Relaxed structures from a DFT study of acetic acid adsorbed on fluorinated wurtzite ZnO(10-10), with 11.9 F per nm²

They can include metastable forms and reference structures, such as a clean host or a free molecule. Learned potentials proposed many of the starting structures, and made any amorphous part.

A slab (C2F32H4O50Zn64), relaxed in r2SCAN+rVV10 with the first 72 atoms held:
152
Lattice="12.9027 0 0 0 10.3924 0 0 0 34" pbc="T T F"
F 0.228 5.084 5
F 6.679 5.086 5.002
F 0.231 10.291 5
F 6.679 10.28 5.001
F 3.348 4.795 5.56
F 9.8 4.792 5.567
F 3.35 9.99 5.565
F 9.803 9.985 5.575
Zn 5.143 0.086 6.165
Zn 11.598 0.092 6.163
Zn 5.142 5.278 6.165
Zn 11.596 5.282 6.166
Zn 1.609 5.006 6.352
Zn 8.059 5.004 6.354
Zn 1.609 10.204 6.354
Zn 8.057 10.197 6.355
O 4.894 1.881 6.752
O 11.345 1.885 6.753
O 4.891 7.072 6.755
O 11.343 7.074 6.755
F 1.657 1.815 6.924
F 8.106 1.809 6.923
F 1.655 7.01 6.924
F 8.105 7.008 6.924
Zn 6.365 2.623 7.646
Zn 12.816 2.628 7.646
O 0.067 4.546 7.565
O 6.515 4.541 7.564
Zn 6.362 7.818 7.645
Zn 12.815 7.821 7.645
O 0.065 9.74 7.562
O 6.511 9.736 7.564
Zn 3.394 2.386 7.68
Zn 9.843 2.387 7.68
Zn 3.392 7.582 7.68
Zn 9.842 7.583 7.68
F 2.96 4.326 7.984
F 9.396 4.321 7.989
F 2.952 9.521 7.987
F 9.393 9.515 7.994
Zn 0.012 5.168 9.414
Zn 6.463 5.165 9.413
Zn 0.011 10.362 9.412
Zn 6.462 10.361 9.413
O 0.015 1.943 9.505
O 6.466 1.941 9.506
O 0.015 7.141 9.506
O 6.466 7.138 9.506
O 3.229 1.921 9.574
O 9.68 1.92 9.573
O 3.228 7.118 9.574
O 9.68 7.115 9.574
Zn 3.212 5.186 9.766
Zn 9.664 5.185 9.766
Zn 3.213 10.382 9.767
Zn 9.664 10.382 9.767
Zn 1.595 2.583 10.441
Zn 4.875 2.57 10.447
Zn 8.046 2.583 10.441
Zn 11.327 2.569 10.447
Zn 1.595 7.781 10.441
Zn 4.876 7.765 10.447
Zn 8.047 7.78 10.441
Zn 11.326 7.766 10.447
O 1.552 4.545 10.519
O 4.884 4.542 10.481
O 8.002 4.544 10.52
O 11.336 4.541 10.481
O 1.551 9.742 10.519
O 4.884 9.737 10.481
O 8.002 9.741 10.52
O 11.336 9.738 10.481
O 4.888 1.945 12.336
O 1.554 1.971 12.308
O 8.016 1.966 12.322
O 11.328 1.97 12.349
Zn 4.869 5.179 12.337
O 8.016 7.128 12.311
O 1.548 7.163 12.311
O 4.886 7.152 12.345
O 11.355 7.157 12.336
Zn 4.92 10.367 12.343
Zn 11.342 10.384 12.344
Zn 1.58 0.009 12.359
Zn 8.04 -0.001 12.385
Zn 1.56 5.202 12.376
Zn 8.03 5.159 12.393
Zn 11.338 5.187 12.351
Zn 3.215 7.812 13.04
Zn 3.225 2.599 13.058
Zn 9.659 2.647 13.094
Zn 9.671 7.766 13.06
O 3.212 4.536 13.222
O 3.238 9.747 13.199
O 9.7 9.708 13.216
O 6.42 4.531 13.276
O 9.712 4.583 13.278
O 0.016 9.736 13.297
O 6.471 9.704 13.304
Zn 0.013 2.627 13.374
Zn 6.462 2.566 13.433
O 12.899 4.595 13.365
Zn 6.481 7.737 13.424
Zn 0.013 7.765 13.429
F 2.983 1.745 14.845
F 9.443 1.686 14.826
F 2.922 6.948 14.817
F 9.56 7.029 14.903
Zn 0.012 0.096 15.09
Zn 3.384 5.007 15.113
Zn 6.372 5.199 15.148
Zn 9.872 10.115 15.115
Zn 3.416 10.194 15.091
O 0.12 2.015 15.218
Zn 9.737 5.026 15.24
Zn 12.762 5.266 15.216
Zn 6.343 10.315 15.174
O 6.424 1.838 15.25
O 6.567 7.106 15.275
O 0.028 7.191 15.308
F 8.02 4.022 15.373
F 8.118 9.602 15.849
F 1.64 4.495 15.921
F 1.684 9.605 15.857
O 4.881 4.489 16.042
O 11.323 4.41 16.112
O 4.854 9.598 16.056
O 11.423 9.971 16.098
Zn 8.03 2.279 16.39
Zn 1.609 2.486 16.477
Zn 1.647 7.609 16.457
Zn 8.124 7.559 16.544
Zn 11.565 2.489 16.552
Zn 5.132 2.684 16.605
Zn 5.16 7.814 16.634
Zn 11.695 8.172 16.693
O 8.807 5.639 17.116
F 9.762 2.23 17.248
F 3.375 7.293 17.248
F 3.337 2.266 17.273
F 9.887 8 17.343
H 10.967 4.829 17.394
F 0.181 2.482 17.785
F 6.702 2.591 17.771
F 0.31 7.843 17.841
F 6.677 7.797 17.842
C 9.362 5.504 18.249
O 10.564 5.083 18.362
H 7.967 6.649 19.367
C 8.608 5.779 19.495
H 7.955 4.918 19.67
H 9.283 5.892 20.338

A slab (C2F32H4O50Zn64), relaxed in r2SCAN+rVV10 with the first 72 atoms held:
152
Lattice="12.9027 0 0 0 10.3924 0 0 0 34" pbc="T T F"
F 0.228 5.084 5
F 6.679 5.086 5.002
F 0.231 10.291 5
F 6.679 10.28 5.001
F 3.348 4.795 5.56
F 9.8 4.792 5.567
F 3.35 9.99 5.565
F 9.803 9.985 5.575
Zn 5.143 0.086 6.165
Zn 11.598 0.092 6.163
Zn 5.142 5.278 6.165
Zn 11.596 5.282 6.166
Zn 1.609 5.006 6.352
Zn 8.059 5.004 6.354
Zn 1.609 10.204 6.354
Zn 8.057 10.197 6.355
O 4.894 1.881 6.752
O 11.345 1.885 6.753
O 4.891 7.072 6.755
O 11.343 7.074 6.755
F 1.657 1.815 6.924
F 8.106 1.809 6.923
F 1.655 7.01 6.924
F 8.105 7.008 6.924
Zn 6.365 2.623 7.646
Zn 12.816 2.628 7.646
O 0.067 4.546 7.565
O 6.515 4.541 7.564
Zn 6.362 7.818 7.645
Zn 12.815 7.821 7.645
O 0.065 9.74 7.562
O 6.511 9.736 7.564
Zn 3.394 2.386 7.68
Zn 9.843 2.387 7.68
Zn 3.392 7.582 7.68
Zn 9.842 7.583 7.68
F 2.96 4.326 7.984
F 9.396 4.321 7.989
F 2.952 9.521 7.987
F 9.393 9.515 7.994
Zn 0.012 5.168 9.414
Zn 6.463 5.165 9.413
Zn 0.011 10.362 9.412
Zn 6.462 10.361 9.413
O 0.015 1.943 9.505
O 6.466 1.941 9.506
O 0.015 7.141 9.506
O 6.466 7.138 9.506
O 3.229 1.921 9.574
O 9.68 1.92 9.573
O 3.228 7.118 9.574
O 9.68 7.115 9.574
Zn 3.212 5.186 9.766
Zn 9.664 5.185 9.766
Zn 3.213 10.382 9.767
Zn 9.664 10.382 9.767
Zn 1.595 2.583 10.441
Zn 4.875 2.57 10.447
Zn 8.046 2.583 10.441
Zn 11.327 2.569 10.447
Zn 1.595 7.781 10.441
Zn 4.876 7.765 10.447
Zn 8.047 7.78 10.441
Zn 11.326 7.766 10.447
O 1.552 4.545 10.519
O 4.884 4.542 10.481
O 8.002 4.544 10.52
O 11.336 4.541 10.481
O 1.551 9.742 10.519
O 4.884 9.737 10.481
O 8.002 9.741 10.52
O 11.336 9.738 10.481
O 1.564 1.933 12.311
O 4.904 1.961 12.336
O 7.999 1.967 12.311
O 11.337 1.956 12.345
Zn 4.89 5.187 12.344
Zn 11.371 5.171 12.343
O 11.339 7.141 12.336
O 1.564 7.162 12.322
O 4.877 7.166 12.35
O 8.006 7.167 12.308
Zn 11.32 10.376 12.337
Zn 8.01 0.005 12.376
Zn 1.589 5.196 12.385
Zn 8.031 5.205 12.359
Zn 1.578 10.355 12.393
Zn 4.886 10.383 12.351
Zn 9.666 2.616 13.04
Zn 3.22 2.57 13.06
Zn 3.208 7.843 13.094
Zn 9.676 7.795 13.058
O 3.248 4.511 13.217
O 9.689 4.551 13.199
O 9.663 9.732 13.222
O 0.02 4.508 13.303
O 6.468 4.54 13.297
O 12.871 9.727 13.275
O 3.261 9.779 13.277
Zn 0.029 2.541 13.424
Zn 6.464 2.569 13.429
Zn 0.011 7.762 13.433
Zn 6.465 7.823 13.374
O 6.447 9.791 13.365
F 9.373 1.752 14.817
F 2.99 6.882 14.825
F 9.435 6.941 14.845
F 3.108 1.833 14.903
Zn 12.823 0.002 15.148
Zn 3.421 4.919 15.116
Zn 9.867 4.997 15.091
Zn 6.464 5.292 15.09
Zn 9.835 10.203 15.113
Zn 6.311 0.07 15.217
Zn 12.795 5.118 15.173
O 12.874 7.034 15.25
O 6.572 7.211 15.218
Zn 3.285 10.222 15.24
O 0.116 1.909 15.275
O 6.478 1.995 15.308
F 1.569 9.218 15.373
F 1.666 4.406 15.849
F 8.135 4.409 15.857
F 8.091 9.691 15.922
O 11.332 9.685 16.041
O 11.305 4.402 16.055
O 4.972 4.775 16.099
O 4.871 9.605 16.111
Zn 1.578 7.475 16.389
Zn 1.673 2.363 16.543
Zn 8.098 2.413 16.457
Zn 8.06 7.682 16.478
Zn 11.611 2.618 16.633
Zn 5.113 7.684 16.552
Zn 11.583 7.88 16.605
Zn 5.244 2.977 16.693
O 2.355 0.443 17.116
F 9.826 2.096 17.248
F 3.311 7.424 17.247
F 3.436 2.803 17.342
F 9.788 7.463 17.273
H 4.515 10.023 17.392
F 0.225 2.601 17.842
F 6.761 2.647 17.841
F 6.631 7.678 17.785
F 0.251 7.787 17.77
C 2.91 0.306 18.248
O 4.112 10.277 18.361
H 1.507 1.446 19.363
C 2.157 0.582 19.494
H 1.513 10.108 19.676
H 2.833 0.706 20.335

A slab (C2F32H4O50Zn64), relaxed in r2SCAN+rVV10 with the first 72 atoms held:
152
Lattice="12.9027 0 0 0 10.3924 0 0 0 34" pbc="T T F"
F 0.228 5.084 5
F 6.679 5.086 5.002
F 0.231 10.291 5
F 6.679 10.28 5.001
F 3.348 4.795 5.56
F 9.8 4.792 5.567
F 3.35 9.99 5.565
F 9.803 9.985 5.575
Zn 5.143 0.086 6.165
Zn 11.598 0.092 6.163
Zn 5.142 5.278 6.165
Zn 11.596 5.282 6.166
Zn 1.609 5.006 6.352
Zn 8.059 5.004 6.354
Zn 1.609 10.204 6.354
Zn 8.057 10.197 6.355
O 4.894 1.881 6.752
O 11.345 1.885 6.753
O 4.891 7.072 6.755
O 11.343 7.074 6.755
F 1.657 1.815 6.924
F 8.106 1.809 6.923
F 1.655 7.01 6.924
F 8.105 7.008 6.924
Zn 6.365 2.623 7.646
Zn 12.816 2.628 7.646
O 0.067 4.546 7.565
O 6.515 4.541 7.564
Zn 6.362 7.818 7.645
Zn 12.815 7.821 7.645
O 0.065 9.74 7.562
O 6.511 9.736 7.564
Zn 3.394 2.386 7.68
Zn 9.843 2.387 7.68
Zn 3.392 7.582 7.68
Zn 9.842 7.583 7.68
F 2.96 4.326 7.984
F 9.396 4.321 7.989
F 2.952 9.521 7.987
F 9.393 9.515 7.994
Zn 0.012 5.168 9.414
Zn 6.463 5.165 9.413
Zn 0.011 10.362 9.412
Zn 6.462 10.361 9.413
O 0.015 1.943 9.505
O 6.466 1.941 9.506
O 0.015 7.141 9.506
O 6.466 7.138 9.506
O 3.229 1.921 9.574
O 9.68 1.92 9.573
O 3.228 7.118 9.574
O 9.68 7.115 9.574
Zn 3.212 5.186 9.766
Zn 9.664 5.185 9.766
Zn 3.213 10.382 9.767
Zn 9.664 10.382 9.767
Zn 1.595 2.583 10.441
Zn 4.875 2.57 10.447
Zn 8.046 2.583 10.441
Zn 11.327 2.569 10.447
Zn 1.595 7.781 10.441
Zn 4.876 7.765 10.447
Zn 8.047 7.78 10.441
Zn 11.326 7.766 10.447
O 1.552 4.545 10.519
O 4.884 4.542 10.481
O 8.002 4.544 10.52
O 11.336 4.541 10.481
O 1.551 9.742 10.519
O 4.884 9.737 10.481
O 8.002 9.741 10.52
O 11.336 9.738 10.481
O 11.34 1.945 12.336
O 1.565 1.966 12.322
O 4.877 1.97 12.35
O 8.006 1.971 12.308
Zn 11.321 5.179 12.337
O 1.565 7.129 12.311
O 4.904 7.157 12.337
O 8 7.163 12.311
O 11.338 7.152 12.345
Zn 4.891 10.384 12.344
Zn 11.371 10.368 12.343
Zn 1.589 0 12.385
Zn 8.032 0.009 12.359
Zn 1.579 5.16 12.393
Zn 4.886 5.187 12.351
Zn 8.011 5.202 12.376
Zn 9.666 7.812 13.04
Zn 3.209 2.647 13.094
Zn 9.677 2.599 13.057
Zn 3.22 7.767 13.06
O 9.663 4.537 13.222
O 3.249 9.709 13.217
O 9.69 9.747 13.199
O 12.872 4.532 13.276
O 3.26 4.582 13.279
O 0.021 9.704 13.304
O 6.468 9.736 13.296
Zn 0.011 2.566 13.433
Zn 6.465 2.628 13.373
O 6.447 4.596 13.364
Zn 0.03 7.737 13.424
Zn 6.464 7.765 13.429
F 2.991 1.688 14.827
F 9.438 1.745 14.845
F 9.373 6.947 14.817
F 3.108 7.029 14.903
Zn 6.467 0.098 15.088
Zn 9.835 5.007 15.113
Zn 12.822 5.199 15.149
Zn 3.421 10.117 15.116
Zn 9.869 10.194 15.091
O 12.876 1.84 15.249
O 6.574 2.016 15.217
Zn 3.286 5.026 15.242
Zn 6.312 5.267 15.216
Zn 12.796 10.316 15.173
O 0.117 7.106 15.275
O 6.478 7.192 15.309
F 1.568 4.027 15.38
F 1.667 9.602 15.847
F 8.091 4.495 15.922
F 8.136 9.606 15.856
O 11.331 4.487 16.041
O 4.873 4.405 16.109
O 11.306 9.6 16.055
O 4.974 9.979 16.098
Zn 1.578 2.28 16.392
Zn 8.06 2.486 16.478
Zn 1.674 7.559 16.543
Zn 8.1 7.61 16.457
Zn 5.113 2.482 16.552
Zn 11.583 2.682 16.605
Zn 11.613 7.816 16.634
Zn 5.246 8.179 16.692
O 2.368 5.644 17.121
F 3.311 2.229 17.249
F 9.827 7.294 17.247
F 9.788 2.266 17.273
F 3.437 8.01 17.339
H 4.53 4.828 17.381
F 6.631 2.478 17.785
F 0.248 2.583 17.772
F 0.228 7.799 17.841
F 6.763 7.848 17.841
C 2.937 5.523 18.25
O 4.137 5.096 18.354
H 1.537 6.674 19.36
C 2.201 5.823 19.501
H 1.575 4.953 19.719
H 2.891 5.977 20.325

A slab (C2F32H4O50Zn64), relaxed in r2SCAN+rVV10 with the first 72 atoms held:
152
Lattice="12.9027 0 0 0 10.3924 0 0 0 34" pbc="T T F"
F 0.228 5.084 5
F 6.679 5.086 5.002
F 0.231 10.291 5
F 6.679 10.28 5.001
F 3.348 4.795 5.56
F 9.8 4.792 5.567
F 3.35 9.99 5.565
F 9.803 9.985 5.575
Zn 5.143 0.086 6.165
Zn 11.598 0.092 6.163
Zn 5.142 5.278 6.165
Zn 11.596 5.282 6.166
Zn 1.609 5.006 6.352
Zn 8.059 5.004 6.354
Zn 1.609 10.204 6.354
Zn 8.057 10.197 6.355
O 4.894 1.881 6.752
O 11.345 1.885 6.753
O 4.891 7.072 6.755
O 11.343 7.074 6.755
F 1.657 1.815 6.924
F 8.106 1.809 6.923
F 1.655 7.01 6.924
F 8.105 7.008 6.924
Zn 6.365 2.623 7.646
Zn 12.816 2.628 7.646
O 0.067 4.546 7.565
O 6.515 4.541 7.564
Zn 6.362 7.818 7.645
Zn 12.815 7.821 7.645
O 0.065 9.74 7.562
O 6.511 9.736 7.564
Zn 3.394 2.386 7.68
Zn 9.843 2.387 7.68
Zn 3.392 7.582 7.68
Zn 9.842 7.583 7.68
F 2.96 4.326 7.984
F 9.396 4.321 7.989
F 2.952 9.521 7.987
F 9.393 9.515 7.994
Zn 0.012 5.168 9.414
Zn 6.463 5.165 9.413
Zn 0.011 10.362 9.412
Zn 6.462 10.361 9.413
O 0.015 1.943 9.505
O 6.466 1.941 9.506
O 0.015 7.141 9.506
O 6.466 7.138 9.506
O 3.229 1.921 9.574
O 9.68 1.92 9.573
O 3.228 7.118 9.574
O 9.68 7.115 9.574
Zn 3.212 5.186 9.766
Zn 9.664 5.185 9.766
Zn 3.213 10.382 9.767
Zn 9.664 10.382 9.767
Zn 1.595 2.583 10.441
Zn 4.875 2.57 10.447
Zn 8.046 2.583 10.441
Zn 11.327 2.569 10.447
Zn 1.595 7.781 10.441
Zn 4.876 7.765 10.447
Zn 8.047 7.78 10.441
Zn 11.326 7.766 10.447
O 1.552 4.545 10.519
O 4.884 4.542 10.481
O 8.002 4.544 10.52
O 11.336 4.541 10.481
O 1.551 9.742 10.519
O 4.884 9.737 10.481
O 8.002 9.741 10.52
O 11.336 9.738 10.481
O 1.534 1.939 12.306
O 7.999 1.967 12.314
O 11.325 1.957 12.332
Zn 4.89 5.168 12.349
Zn 11.361 5.182 12.341
O 4.892 7.144 12.345
O 1.55 7.161 12.316
O 8.002 7.162 12.31
O 11.35 7.157 12.342
Zn 4.937 10.381 12.332
Zn 11.367 10.38 12.349
Zn 8.034 0.005 12.377
O 4.891 1.962 12.351
Zn 1.575 5.193 12.379
Zn 8.007 5.199 12.366
Zn 1.556 10.363 12.395
Zn 9.671 7.809 13.026
Zn 3.195 2.557 13.065
Zn 9.663 2.61 13.054
Zn 3.216 7.801 13.066
O 3.232 4.498 13.199
O 9.679 4.552 13.197
O 3.271 9.741 13.154
O 9.698 9.743 13.223
O 0.007 4.52 13.305
O 6.457 4.558 13.337
O 6.479 9.75 13.343
Zn 0.002 2.544 13.426
Zn 6.463 2.588 13.426
Zn 0.021 7.804 13.426
Zn 6.463 7.779 13.415
O 12.885 9.778 13.392
F 9.431 1.739 14.839
F 2.991 6.862 14.814
F 9.429 7.014 14.837
F 2.877 1.696 14.855
Zn 3.403 4.912 15.1
Zn 9.819 5.05 15.067
Zn 3.45 10.181 15.06
Zn 9.892 10.191 15.103
Zn 6.39 0.043 15.197
Zn 12.829 5.158 15.155
Zn 6.359 5.253 15.186
O 0.038 7.084 15.237
Zn 0.005 0.04 15.32
O 6.527 1.964 15.275
O 12.861 2.002 15.288
O 6.529 7.169 15.271
F 1.744 9.3 15.442
F 1.665 4.379 15.847
F 8.113 4.438 15.874
F 8.15 9.643 15.9
O 4.899 4.498 16.077
O 11.28 4.65 16.093
O 11.333 9.641 16.136
O 4.9 9.707 16.077
Zn 1.627 7.537 16.408
Zn 8.07 2.442 16.462
Zn 8.063 7.647 16.478
Zn 1.551 2.354 16.568
Zn 11.553 2.841 16.621
Zn 11.578 7.736 16.566
Zn 5.138 7.9 16.645
Zn 5.156 2.709 16.674
O 0.939 0.413 17.316
F 9.808 2.243 17.261
F 3.362 2.288 17.287
F 3.355 7.399 17.253
F 9.797 7.404 17.278
H 11.606 10.175 17.509
F 6.702 2.527 17.833
F 0.169 2.969 17.831
F 0.246 7.766 17.758
F 6.677 7.751 17.825
O 11.952 0.072 18.448
C 0.302 0.381 18.399
H 1.861 1.254 19.544
C 0.965 0.657 19.695
H 1.252 10.085 20.125
H 0.274 1.143 20.379

A slab (F32O48Zn64), relaxed in r2SCAN+rVV10 with the first 72 atoms held:
144
Lattice="12.9027 0 0 0 10.3924 0 0 0 30" pbc="T T F"
F 0.228 5.084 5
F 6.679 5.086 5.002
F 0.231 10.291 5
F 6.679 10.28 5.001
F 3.348 4.795 5.56
F 9.8 4.792 5.567
F 3.35 9.99 5.565
F 9.803 9.985 5.575
Zn 5.143 0.086 6.165
Zn 11.598 0.092 6.163
Zn 5.142 5.278 6.165
Zn 11.596 5.282 6.166
Zn 1.609 5.006 6.352
Zn 8.059 5.004 6.354
Zn 1.609 10.204 6.354
Zn 8.057 10.197 6.355
O 4.894 1.881 6.752
O 11.345 1.885 6.753
O 4.891 7.072 6.755
O 11.343 7.074 6.755
F 1.657 1.815 6.924
F 8.106 1.809 6.923
F 1.655 7.01 6.924
F 8.105 7.008 6.924
Zn 6.365 2.623 7.646
Zn 12.816 2.628 7.646
O 0.067 4.546 7.565
O 6.515 4.541 7.564
Zn 6.362 7.818 7.645
Zn 12.815 7.821 7.645
O 0.065 9.74 7.562
O 6.511 9.736 7.564
Zn 3.394 2.386 7.68
Zn 9.843 2.387 7.68
Zn 3.392 7.582 7.68
Zn 9.842 7.583 7.68
F 2.96 4.326 7.984
F 9.396 4.321 7.989
F 2.952 9.521 7.987
F 9.393 9.515 7.994
Zn 0.012 5.168 9.414
Zn 6.463 5.165 9.413
Zn 0.011 10.362 9.412
Zn 6.462 10.361 9.413
O 0.015 1.943 9.505
O 6.466 1.941 9.506
O 0.015 7.141 9.506
O 6.466 7.138 9.506
O 3.229 1.921 9.574
O 9.68 1.92 9.573
O 3.228 7.118 9.574
O 9.68 7.115 9.574
Zn 3.212 5.186 9.766
Zn 9.664 5.185 9.766
Zn 3.213 10.382 9.767
Zn 9.664 10.382 9.767
Zn 1.595 2.583 10.441
Zn 4.875 2.57 10.447
Zn 8.046 2.583 10.441
Zn 11.327 2.569 10.447
Zn 1.595 7.781 10.441
Zn 4.876 7.765 10.447
Zn 8.047 7.78 10.441
Zn 11.326 7.766 10.447
O 1.552 4.545 10.519
O 4.884 4.542 10.481
O 8.002 4.544 10.52
O 11.336 4.541 10.481
O 1.551 9.742 10.519
O 4.884 9.737 10.481
O 8.002 9.741 10.52
O 11.336 9.738 10.481
O 1.551 1.961 12.309
O 4.893 1.954 12.343
O 8.002 1.961 12.309
O 11.345 1.953 12.343
Zn 4.905 5.174 12.348
Zn 11.356 5.175 12.347
O 4.893 7.149 12.344
O 1.55 7.157 12.308
O 8.002 7.158 12.309
O 11.345 7.15 12.343
Zn 4.905 10.371 12.347
Zn 11.356 10.37 12.348
Zn 1.57 5.194 12.376
Zn 8.021 5.194 12.376
Zn 1.569 10.39 12.376
Zn 8.021 10.39 12.376
Zn 9.668 2.6 13.05
Zn 3.216 7.796 13.049
Zn 3.217 2.6 13.051
Zn 9.668 7.797 13.051
O 3.236 4.538 13.211
O 9.687 4.538 13.21
O 3.235 9.734 13.21
O 9.687 9.734 13.211
O 0.01 4.549 13.335
O 6.462 4.549 13.335
O 0.01 9.745 13.336
O 6.461 9.746 13.336
Zn 0.017 2.579 13.423
Zn 6.468 2.578 13.423
Zn 0.016 7.775 13.424
Zn 6.468 7.775 13.423
F 2.961 1.74 14.83
F 9.411 1.744 14.83
F 2.957 6.94 14.829
F 9.413 6.938 14.831
Zn 3.397 4.996 15.107
Zn 9.849 4.993 15.105
Zn 3.397 10.188 15.105
Zn 9.849 10.192 15.106
Zn 6.361 0.038 15.192
Zn 12.814 0.04 15.191
Zn 6.362 5.236 15.19
Zn 12.813 5.235 15.191
O 0.071 1.956 15.271
O 6.52 1.955 15.271
O 0.068 7.152 15.271
O 6.522 7.153 15.271
F 1.664 4.423 15.881
F 8.116 4.423 15.881
F 1.664 9.618 15.882
F 8.116 9.62 15.881
O 4.88 4.492 16.063
O 11.331 4.489 16.063
O 4.879 9.685 16.064
O 11.331 9.688 16.064
Zn 1.614 2.425 16.472
Zn 8.066 2.426 16.471
Zn 1.614 7.621 16.472
Zn 8.066 7.623 16.472
Zn 5.143 2.703 16.659
Zn 11.595 2.701 16.662
Zn 5.143 7.896 16.661
Zn 11.595 7.899 16.66
F 3.352 2.211 17.259
F 9.803 2.208 17.258
F 3.352 7.402 17.258
F 9.803 7.409 17.259
F 0.232 2.53 17.823
F 6.684 2.535 17.821
F 0.232 7.728 17.822
F 6.684 7.728 17.823
